Relaxed crystal structures

VFe2Co (F-43m), relaxed in r2SCAN:
{"group": "F-43m", "cell": {"a": 5.733}, "sites": [["V", "4a", 0, 0, 0], ["Fe", "4b", 0.5, 0.5, 0.5], ["Fe", "4c", 0.25, 0.25, 0.25], ["Co", "4d", 0.75, 0.75, 0.75]]}

VFe6Co (I4/mmm), relaxed in r2SCAN:
{"group": "I4/mmm", "cell": {"a": 5.734, "c": 5.723}, "sites": [["V", "2a", 0, 0, 0], ["Co", "2b", 0, 0, 0.5], ["Fe", "4c", 0, 0.5, 0], ["Fe", "8f", 0.25, 0.25, 0.25]]}

TiFe6Co (I4/mmm), relaxed in r2SCAN:
{"group": "I4/mmm", "cell": {"a": 5.769, "c": 5.75}, "sites": [["Ti", "2a", 0, 0, 0], ["Co", "2b", 0, 0, 0.5], ["Fe", "4c", 0, 0.5, 0], ["Fe", "8f", 0.25, 0.25, 0.25]]}

VFe4CoSi2 (R3m), relaxed in r2SCAN:
{"group": "R3m", "cell": {"a": 3.962, "c": 19.377}, "sites": [["V", "3a", 0, 0, 0], ["Co", "3a", 0, 0, 0.1251], ["Si", "3a", 0, 0, 0.251], ["Fe", "3a", 0, 0, 0.3746], ["Fe", "3a", 0, 0, 0.5012], ["Fe", "3a", 0, 0, 0.6278], ["Si", "3a", 0, 0, 0.7509], ["Fe", "3a", 0, 0, 0.8769]]}

VFe9Co2Si4 (R-3m), relaxed in r2SCAN:
{"group": "R-3m", "cell": {"a": 7.904, "c": 9.715}, "sites": [["V", "3a", 0, 0, 0], ["Si", "3b", 0, 0, 0.5], ["Fe", "9e", 0.5, 0, 0], ["Si", "9d", 0.5, 0, 0.5], ["Co", "6c", 0, 0, 0.2505], ["Fe", "18h", 0.1659, 0.8341, 0.0833]]}

TiFe4CoAl2 (R3m), relaxed in r2SCAN:
{"group": "R3m", "cell": {"a": 4.121, "c": 20.227}, "sites": [["Ti", "3a", 0, 0, 0], ["Co", "3a", 0, 0, 0.1245], ["Al", "3a", 0, 0, 0.2452], ["Fe", "3a", 0, 0, 0.3732], ["Fe", "3a", 0, 0, 0.4974], ["Fe", "3a", 0, 0, 0.6214], ["Al", "3a", 0, 0, 0.7516], ["Fe", "3a", 0, 0, 0.8744]]}

VMnFe5Co (C2/m), relaxed in r2SCAN:
{"group": "C2/m", "cell": {"a": 5.725, "b": 8.22, "c": 4.94, "beta": 125.06}, "sites": [["V", "2a", 0, 0, 0], ["Co", "2b", 0, 0.5, 0], ["Mn", "2c", 0, 0, 0.5], ["Fe", "2d", 0, 0.5, 0.5], ["Fe", "4e", 0.25, 0.25, 0], ["Fe", "4f", 0.25, 0.25, 0.5]]}

V2Fe6Co (I4/mmm), relaxed in r2SCAN:
{"group": "I4/mmm", "cell": {"a": 2.905, "c": 25.557}, "sites": [["Co", "2a", 0, 0, 0], ["Fe", "4e", 0, 0, 0.1101], ["Fe", "4e", 0, 0, 0.2224], ["V", "4e", 0, 0, 0.3343], ["Fe", "4e", 0, 0, 0.4463]]}

VFe9Co2Si4 (Cmmm), relaxed in r2SCAN:
{"group": "Cmmm", "cell": {"a": 11.093, "b": 7.958, "c": 3.977}, "sites": [["V", "2a", 0, 0, 0], ["Fe", "2b", 0.5, 0, 0], ["Fe", "4f", 0.25, 0.25, 0.5], ["Si", "4g", 0.2504, 0, 0], ["Si", "4j", 0, 0.2494, 0.5], ["Fe", "8p", 0.1248, 0.2492, 0], ["Fe", "4h", 0.125, 0, 0.5], ["Co", "4h", 0.3756, 0, 0.5]]}
